Relaxed surfaces of LaPd5P2 (Immm)

Miller indices refer to the conventional cell with roughly a = 4.2 Å, b = 7.0 Å, c = 9.4 Å. A slab's termination, or an adsorbate's site, needn't be the most stable one. Unless it was free, the lattice is the bulk crystal's, which may come from another functional.

A (103) slab with O added as an adsorbate (4 La, 1 O, 8 P and 20 Pd atoms), relaxed in RPBE with the first 16 atoms held:
33
Lattice="7.0602 0 0 -3.5301 7.8944 0 0 0 24.5418" pbc="T T F"
P 3.53 1.918 6.624
Pd 2.179 3.99 7.263
Pd 4.881 3.99 7.263
Pd 3.53 6.724 7.256
Pd 1.416 1.305 7.357
Pd 5.644 1.305 7.357
La 0 6.628 7.388
P 0 3.359 7.658
P 3.53 5.259 8.95
Pd -2.131 7.552 9.67
Pd 2.131 7.552 9.67
La 3.53 2.128 9.804
Pd 0 2.312 9.751
Pd -1.411 4.806 9.865
Pd 1.411 4.806 9.865
P 0 6.925 10.465
P -0.016 0.852 11.617
Pd 1.459 2.949 12.121
Pd 0.013 5.398 12.233
La 3.538 5.634 12.223
Pd 5.695 2.914 12.339
Pd 2.116 0.2 12.352
Pd 4.924 0.171 12.359
P 3.519 2.461 13.113
P -0.106 4.276 14.344
Pd 1.484 6.212 14.527
Pd -1.357 6.346 14.527
Pd 3.551 0.95 14.764
Pd 2.01 3.469 14.847
La -0.051 1.032 14.904
Pd 4.708 3.822 14.891
P 3.59 5.985 15.433
O 3.598 7.184 16.516

A (103) slab with O added as an adsorbate (4 La, 1 O, 8 P and 20 Pd atoms), relaxed in RPBE with the first 16 atoms held:
33
Lattice="7.0602 0 0 -3.5301 7.8944 0 0 0 24.5418" pbc="T T F"
P 3.53 1.918 6.624
Pd 2.179 3.99 7.263
Pd 4.881 3.99 7.263
Pd 3.53 6.724 7.256
Pd 1.416 1.305 7.357
Pd 5.644 1.305 7.357
La 0 6.628 7.388
P 0 3.359 7.658
P 3.53 5.259 8.95
Pd -2.131 7.552 9.67
Pd 2.131 7.552 9.67
La 3.53 2.128 9.804
Pd 0 2.312 9.751
Pd -1.411 4.806 9.865
Pd 1.411 4.806 9.865
P 0 6.925 10.465
P -0.018 0.874 11.63
Pd 5.597 2.875 12.186
Pd -0.036 5.424 12.242
La 3.616 5.647 12.188
Pd 2.164 0.307 12.284
Pd 4.964 0.048 12.389
Pd 1.315 2.995 12.429
P 3.484 2.264 12.993
P 0.745 4.701 14.311
Pd -0.863 6.711 14.631
Pd 2.906 3.927 14.667
Pd 4.335 1.367 14.843
Pd -1.374 3.952 14.821
La 0.559 1.207 15.099
Pd 2.033 6.49 15.154
P 4.28 5.739 15.455
O 5.909 0.529 16.058

A (103) slab with CO added as an adsorbate (1 C, 4 La, 1 O, 8 P and 20 Pd atoms), relaxed in RPBE with the first 16 atoms held:
34
Lattice="7.0602 0 0 -3.5301 7.8944 0 0 0 24.5418" pbc="T T F"
P 3.53 1.918 6.624
Pd 2.179 3.99 7.263
Pd 4.881 3.99 7.263
Pd 3.53 6.724 7.256
Pd 1.416 1.305 7.357
Pd 5.644 1.305 7.357
La 0 6.628 7.388
P 0 3.359 7.658
P 3.53 5.259 8.95
Pd -2.131 7.552 9.67
Pd 2.131 7.552 9.67
La 3.53 2.128 9.804
Pd 0 2.312 9.751
Pd -1.411 4.806 9.865
Pd 1.411 4.806 9.865
P 0 6.925 10.465
P 0.006 0.777 11.559
Pd 1.409 2.936 12.166
Pd 5.658 2.939 12.164
La 3.536 5.562 12.235
Pd 0.007 5.429 12.273
Pd 2.149 0.21 12.381
Pd 4.929 0.212 12.386
P 3.536 2.388 13.076
P 0.014 4.343 14.344
La 0.012 1.089 14.632
Pd -1.427 6.383 14.655
Pd 1.453 6.38 14.657
Pd 2.188 3.698 14.772
Pd 4.902 3.699 14.776
Pd 3.547 1.002 14.951
P 3.545 5.76 15.435
C 3.556 0.346 16.763
O 3.566 0.082 17.891

A (103) slab (4 La, 8 P and 20 Pd atoms), relaxed in RPBE with the first 16 atoms held:
32
Lattice="7.0602 0 0 -3.5301 7.8944 0 0 0 24.5418" pbc="T T F"
P 3.53 1.918 6.624
Pd 2.179 3.99 7.263
Pd 4.881 3.99 7.263
Pd 3.53 6.724 7.256
Pd 1.416 1.305 7.357
Pd 5.644 1.305 7.357
La 0 6.628 7.388
P 0 3.359 7.658
P 3.53 5.259 8.95
Pd -2.131 7.552 9.67
Pd 2.131 7.552 9.67
La 3.53 2.128 9.804
Pd 0 2.312 9.751
Pd -1.411 4.806 9.865
Pd 1.411 4.806 9.865
P 0 6.925 10.465
P 0.021 0.817 11.58
Pd 1.395 2.931 12.187
Pd 5.635 2.93 12.163
La 3.551 5.611 12.234
Pd 0.009 5.422 12.29
Pd 2.167 0.204 12.361
Pd 4.964 0.157 12.375
P 3.524 2.494 13.081
P 0.04 4.401 14.395
La 0.019 1.108 14.65
Pd -1.379 6.45 14.68
Pd 1.446 6.426 14.702
Pd 3.604 1.024 14.771
Pd 2.218 3.748 14.777
Pd 4.923 3.758 14.782
P 3.571 5.833 15.412

A (103) slab with H added as an adsorbate (1 H, 3 La, 6 P and 15 Pd atoms), relaxed in r2SCAN with the first 13 atoms held:
25
Lattice="6.9568 0 0 -3.4784 7.7892 0 0 0 21.9407" pbc="T T F"
P 3.478 1.907 6.595
Pd 2.145 3.946 7.246
Pd 4.812 3.946 7.246
Pd 3.478 6.646 7.202
Pd 1.399 1.284 7.359
Pd 5.558 1.284 7.359
La 0 6.532 7.41
P 0 3.345 7.74
P 3.478 5.219 8.896
Pd -2.088 7.368 9.589
Pd 2.088 7.368 9.589
Pd 0 2.126 9.72
La 3.478 2.126 9.72
Pd -1.388 4.669 9.851
Pd 1.387 4.668 9.851
P -0.001 6.802 10.523
P -0.002 0.917 11.705
La 3.477 5.546 11.976
Pd 1.408 2.943 12.102
Pd 5.548 2.944 12.102
Pd 2.14 0.287 12.191
Pd 4.814 0.288 12.191
Pd 0 5.389 12.238
P 3.478 2.283 12.939
H 3.478 2.358 14.358

A (103) slab with H added as an adsorbate (1 H, 3 La, 6 P and 15 Pd atoms), relaxed in r2SCAN with the first 13 atoms held:
25
Lattice="6.9568 0 0 -3.4784 7.7892 0 0 0 21.9407" pbc="T T F"
P 3.478 1.907 6.595
Pd 2.145 3.946 7.246
Pd 4.812 3.946 7.246
Pd 3.478 6.646 7.202
Pd 1.399 1.284 7.359
Pd 5.558 1.284 7.359
La 0 6.532 7.41
P 0 3.345 7.74
P 3.478 5.219 8.896
Pd -2.088 7.368 9.589
Pd 2.088 7.368 9.589
Pd 0 2.126 9.72
La 3.478 2.126 9.72
Pd -1.398 4.664 9.859
Pd 1.398 4.664 9.859
P 0 6.87 10.505
P 0 0.951 11.72
La 3.478 5.535 12.046
Pd 2.139 0.345 12.173
Pd 4.818 0.345 12.173
Pd 0 5.453 12.221
Pd 1.389 3.013 12.26
Pd 5.568 3.013 12.26
P 3.478 2.357 12.8
H 0 3.889 13.138

A (103) slab with H added as an adsorbate (1 H, 3 La, 6 P and 15 Pd atoms), relaxed in r2SCAN with the first 13 atoms held:
25
Lattice="6.9568 0 0 -3.4784 7.7892 0 0 0 21.9407" pbc="T T F"
P 3.478 1.907 6.595
Pd 2.145 3.946 7.246
Pd 4.812 3.946 7.246
Pd 3.478 6.646 7.202
Pd 1.399 1.284 7.359
Pd 5.558 1.284 7.359
La 0 6.532 7.41
P 0 3.345 7.74
P 3.478 5.219 8.896
Pd -2.088 7.368 9.589
Pd 2.088 7.368 9.589
Pd 0 2.126 9.72
La 3.478 2.126 9.72
Pd 1.316 4.729 9.809
Pd -1.464 4.585 9.871
P 0.014 6.825 10.499
P -0.186 0.939 11.703
Pd 1.324 3.046 12.039
La 3.412 5.498 12.041
Pd 4.608 0.373 12.133
Pd 1.934 0.325 12.229
Pd -0.29 5.42 12.211
Pd 5.503 2.916 12.45
P 3.303 2.294 12.859
H -1.355 4.47 13.283

A (103) slab with S added as an adsorbate (3 La, 6 P, 15 Pd and 1 S atoms), relaxed in r2SCAN with the first 13 atoms held:
25
Lattice="6.9568 0 0 -3.4784 7.7892 0 0 0 21.9407" pbc="T T F"
P 3.478 1.907 6.595
Pd 2.145 3.946 7.246
Pd 4.812 3.946 7.246
Pd 3.478 6.646 7.202
Pd 1.399 1.284 7.359
Pd 5.558 1.284 7.359
La 0 6.532 7.41
P 0 3.345 7.74
P 3.478 5.219 8.896
Pd -2.088 7.368 9.589
Pd 2.088 7.368 9.589
Pd 0 2.126 9.72
La 3.478 2.126 9.72
Pd 1.295 4.728 9.807
Pd -1.493 4.576 9.897
P 0.009 6.839 10.482
P -0.196 1.085 11.774
Pd 4.608 0.411 12.075
Pd 1.336 3.008 12.052
Pd 1.909 0.253 12.241
Pd -0.167 5.386 12.174
La 3.242 5.586 12.17
Pd 5.41 2.932 12.68
P 3.246 2.178 12.909
S -1.641 4.969 13.902

A (103) slab with S added as an adsorbate (3 La, 6 P, 15 Pd and 1 S atoms), relaxed in r2SCAN with the first 13 atoms held:
25
Lattice="6.9568 0 0 -3.4784 7.7892 0 0 0 21.9407" pbc="T T F"
P 3.478 1.907 6.595
Pd 2.145 3.946 7.246
Pd 4.812 3.946 7.246
Pd 3.478 6.646 7.202
Pd 1.399 1.284 7.359
Pd 5.558 1.284 7.359
La 0 6.532 7.41
P 0 3.345 7.74
P 3.478 5.219 8.896
Pd -2.088 7.368 9.589
Pd 2.088 7.368 9.589
Pd 0 2.126 9.72
La 3.478 2.126 9.72
Pd 1.297 4.727 9.797
Pd -1.48 4.631 9.884
P 0.017 6.747 10.436
P -0.175 0.94 11.728
Pd 1.336 2.98 11.952
Pd 4.524 0.326 12.083
Pd 5.496 2.896 12.18
Pd -0.113 5.364 12.216
La 3.324 5.565 12.206
Pd 1.845 0.446 12.729
P 3.333 2.389 12.85
S -1.549 6.151 13.883

A (103) slab (3 La, 6 P and 15 Pd atoms), relaxed in r2SCAN with the first 13 atoms held:
24
Lattice="6.9568 0 0 -3.4784 7.7892 0 0 0 21.9407" pbc="T T F"
P 3.478 1.907 6.595
Pd 2.145 3.946 7.246
Pd 4.812 3.946 7.246
Pd 3.478 6.646 7.202
Pd 1.399 1.284 7.359
Pd 5.558 1.284 7.359
La 0 6.532 7.41
P 0 3.345 7.74
P 3.478 5.219 8.896
Pd -2.088 7.368 9.589
Pd 2.088 7.368 9.589
Pd 0 2.126 9.72
La 3.478 2.126 9.72
Pd -1.385 4.676 9.845
Pd 1.393 4.675 9.851
P 0.002 6.817 10.535
P 0.002 0.907 11.694
La 3.484 5.496 12.027
Pd 1.395 2.956 12.084
Pd 5.568 2.954 12.083
Pd 2.143 0.293 12.199
Pd 4.813 0.297 12.195
Pd -0.005 5.39 12.233
P 3.482 2.351 12.83

A (103) slab (3 La, 6 P and 15 Pd atoms), relaxed in HSE06+D4 with the first 13 atoms held:
24
Lattice="6.9568 0 0 -3.4784 7.7892 0 0 0 21.9407" pbc="T T F"
P 3.478 1.907 6.595
Pd 2.145 3.946 7.246
Pd 4.812 3.946 7.246
Pd 3.478 6.646 7.202
Pd 1.399 1.284 7.359
Pd 5.558 1.284 7.359
La 0 6.532 7.41
P 0 3.345 7.74
P 3.478 5.219 8.896
Pd -2.088 7.368 9.589
Pd 2.088 7.368 9.589
Pd 0 2.126 9.72
La 3.478 2.126 9.72
Pd -1.375 4.698 9.805
Pd 1.375 4.698 9.805
P 0 6.851 10.521
P 0 0.889 11.632
La 3.478 5.539 11.949
Pd 1.4 2.997 12.025
Pd 5.557 2.997 12.025
Pd 2.144 0.372 12.133
Pd 4.813 0.372 12.133
Pd 0 5.441 12.199
P 3.478 2.371 12.789

A (103) slab with S added as an adsorbate (3 La, 6 P, 15 Pd and 1 S atoms), relaxed in HSE06+D4 with the first 13 atoms held:
25
Lattice="6.9568 0 0 -3.4784 7.7892 0 0 0 21.9407" pbc="T T F"
P 3.478 1.907 6.595
Pd 2.145 3.946 7.246
Pd 4.812 3.946 7.246
Pd 3.478 6.646 7.202
Pd 1.399 1.284 7.359
Pd 5.558 1.284 7.359
La 0 6.532 7.41
P 0 3.345 7.74
P 3.478 5.219 8.896
Pd -2.088 7.368 9.589
Pd 2.088 7.368 9.589
Pd 0 2.126 9.72
La 3.478 2.126 9.72
Pd -1.467 4.612 9.842
Pd 1.302 4.739 9.77
P 0.007 6.867 10.445
P -0.185 1.036 11.709
Pd 4.621 0.429 12.023
Pd 1.333 3.003 12.003
Pd -0.141 5.404 12.102
La 3.269 5.587 12.089
Pd 1.926 0.289 12.2
Pd 5.425 2.938 12.576
P 3.268 2.213 12.782
S -1.627 4.957 13.787

A (110) slab (6 La, 12 P and 30 Pd atoms), relaxed in r2SCAN:
48
Lattice="6.2005 0 0 1.8276 12.2656 0 0 0 26.3184" pbc="T T F"
La 2.339 11.844 8.083
Pd 3.271 1.304 8.652
Pd 5.332 3.086 8.758
Pd 4.259 7.401 8.797
Pd 6.447 9.133 8.754
P 5.801 11.415 8.97
P 1.179 2.224 9.293
P 4.597 5.22 9.547
P 2.285 8.448 9.554
Pd 2.724 3.884 9.743
Pd 3.937 10.131 9.706
Pd 6.481 4.635 10.747
Pd 7.349 10.908 10.712
Pd 1.53 0.42 10.757
Pd 2.589 6.466 10.762
La 4.797 1.561 11.316
La 5.832 7.639 11.324
Pd 2.688 8.974 11.96
Pd 4.067 4.621 12.128
Pd 1.808 2.827 12.153
Pd 4.89 10.839 12.177
P 3.179 7.041 13.147
P 6.837 10.098 13.107
P 2.326 0.852 13.212
P 5.984 3.909 13.171
Pd 1.481 5.475 13.159
Pd 2.395 11.607 13.159
Pd 4.273 0.11 14.142
Pd 5.096 6.328 14.191
Pd 7.355 8.122 14.165
Pd 6.475 1.975 14.358
La 3.331 3.31 14.994
La 4.366 9.388 15.002
Pd 1.814 0.041 15.606
Pd 6.573 4.484 15.556
Pd 2.682 6.314 15.571
Pd 7.633 10.529 15.561
Pd 5.226 0.819 16.612
Pd 6.439 7.066 16.576
P 0.677 2.501 16.764
P 4.566 5.729 16.772
P 1.784 8.725 17.025
P 5.189 11.8 17.348
Pd 4.904 3.548 17.522
Pd 2.716 1.817 17.565
Pd 3.831 7.863 17.56
Pd 5.892 9.645 17.666
La 2.451 11.371 18.235

A (110) slab (3 La, 6 P and 15 Pd atoms), relaxed in r2SCAN with the first 11 atoms held:
24
Lattice="6.2005 0 0 -0.9138 6.1328 0 0 0 25.6174" pbc="T T F"
Pd 5.587 1.521 10.678
Pd 0.682 5.75 10.678
La 3.903 4.527 11.379
Pd 3.133 1.4 12.081
Pd 0.923 3.305 12.081
Pd 0.567 0.658 13.159
P 5.016 2.168 13.159
P 1.405 5.281 13.159
Pd 5.498 4.144 14.238
Pd 3.289 6.049 14.238
La 2.519 2.922 14.939
La 0.375 0.435 8.124
Pd 4.502 3.128 8.629
Pd 2.431 4.914 8.629
P 3.838 0.928 9.192
P 0.352 3.933 9.192
Pd 1.944 2.255 9.725
Pd 5.787 1.714 15.562
Pd 0.842 5.976 15.562
Pd 4.56 5.29 16.616
P 3.598 0.472 16.797
P -0.064 3.629 16.797
Pd 4.071 2.619 17.489
Pd 1.99 4.413 17.489

A (103) slab (5 La, 10 P and 25 Pd atoms), relaxed in r2SCAN:
40
Lattice="6.9568 0 0 -3.4784 7.7892 0 0 0 26.9364" pbc="T T F"
P 3.478 1.866 7.875
Pd 2.148 3.928 8.518
Pd 4.809 3.928 8.518
Pd 3.478 6.63 8.505
Pd 1.384 1.279 8.64
Pd 5.572 1.279 8.64
La 0 6.505 8.559
P 0 3.308 8.953
P 3.478 5.187 10.182
Pd -2.11 7.417 10.886
Pd 2.11 7.417 10.886
La 3.478 2.087 10.991
Pd 0 2.26 11.028
Pd -1.394 4.708 11.104
Pd 1.394 4.708 11.104
P 0 6.812 11.604
P 0 0.715 12.764
Pd 1.376 2.909 13.405
Pd 5.58 2.909 13.405
Pd 2.102 0.164 13.532
Pd 4.855 0.164 13.532
Pd 0 5.431 13.468
La 3.478 5.431 13.468
P 3.478 2.359 14.172
P 0 4.051 15.332
Pd -1.394 6.154 15.832
Pd 1.394 6.154 15.832
Pd 3.478 0.813 15.909
La 0 0.986 15.945
Pd 2.11 3.446 16.051
Pd 4.847 3.446 16.051
P 3.478 5.675 16.754
P 0 7.554 17.983
Pd 2.094 1.794 18.297
Pd 4.863 1.794 18.297
Pd 3.478 4.233 18.431
La 0 4.357 18.378
Pd -2.148 6.935 18.419
Pd 2.148 6.935 18.419
P 0 1.208 19.062

A (121) slab (5 La, 10 P and 25 Pd atoms), relaxed in r2SCAN:
40
Lattice="6.2005 0 0 -0.4702 8.5177 0 0 0 27.231" pbc="T T F"
P 3.169 8.462 8.027
Pd 3.921 6.208 8.065
Pd 1.816 1.475 8.462
La 4.999 2.722 8.516
Pd 1.862 4.406 8.55
Pd 1.33 7.18 8.629
P -0.241 5.52 8.812
Pd 5.192 8.436 9.215
P 2.404 2.922 10.162
Pd 3.246 0.405 10.503
Pd 0.21 4.585 10.915
La 3.523 5.863 10.997
Pd 0.614 1.79 11.109
Pd 0.507 7.404 11.266
Pd 4.184 2.873 11.618
P 5.16 0.25 11.711
P 0.968 5.905 12.947
Pd 1.728 3.479 12.98
La 2.519 0.32 13.616
Pd 5.384 4.579 13.616
Pd 5.117 7.415 13.559
Pd 5.651 1.743 13.672
P 3.599 3.254 14.284
Pd 2.839 5.679 14.251
P 6.078 0.391 15.52
Pd 0.383 6.286 15.613
Pd 4.06 1.754 15.965
Pd 3.953 7.369 16.122
La 1.044 3.295 16.234
Pd 4.358 4.573 16.316
Pd 1.791 0.236 16.728
P 2.164 6.237 17.069
Pd 5.576 0.723 18.016
P 4.808 3.638 18.419
Pd 3.237 1.978 18.602
Pd 2.705 4.753 18.681
La 5.768 6.437 18.715
Pd 2.751 7.684 18.769
P 1.398 0.697 19.204
Pd 0.647 2.951 19.166

A (100) slab (5 La, 10 P and 25 Pd atoms), relaxed in r2SCAN:
40
Lattice="6.9568 0 0 0 9.3927 0 0 0 23.9256" pbc="T T F"
P 0 2.399 7.695
P 0 6.994 7.695
Pd 0 4.696 7.901
La 3.478 4.696 7.927
Pd 2.063 1.385 8.011
Pd 4.894 1.385 8.011
Pd 2.063 8.008 8.011
Pd 4.894 8.008 8.011
La 0 0 9.832
P 3.478 2.293 9.806
P 3.478 7.1 9.806
Pd 1.383 3.294 9.862
Pd 5.574 3.294 9.862
Pd 1.383 6.099 9.862
Pd 5.574 6.099 9.862
Pd 3.478 0 10.088
Pd 2.096 1.521 11.963
Pd 4.861 1.521 11.963
P 0 2.393 11.963
Pd 0 4.696 11.963
La 3.478 4.696 11.963
P 0 7 11.963
Pd 2.096 7.872 11.963
Pd 4.861 7.872 11.963
Pd 3.478 0 13.838
La 0 0 14.094
P 3.478 2.293 14.12
Pd 1.383 3.294 14.064
Pd 5.574 3.294 14.064
Pd 1.383 6.099 14.064
Pd 5.574 6.099 14.064
P 3.478 7.1 14.12
Pd 2.063 1.385 15.915
Pd 4.894 1.385 15.915
Pd 2.063 8.008 15.915
Pd 4.894 8.008 15.915
Pd 0 4.696 16.024
La 3.478 4.696 15.999
P 0 2.399 16.23
P 0 6.994 16.23
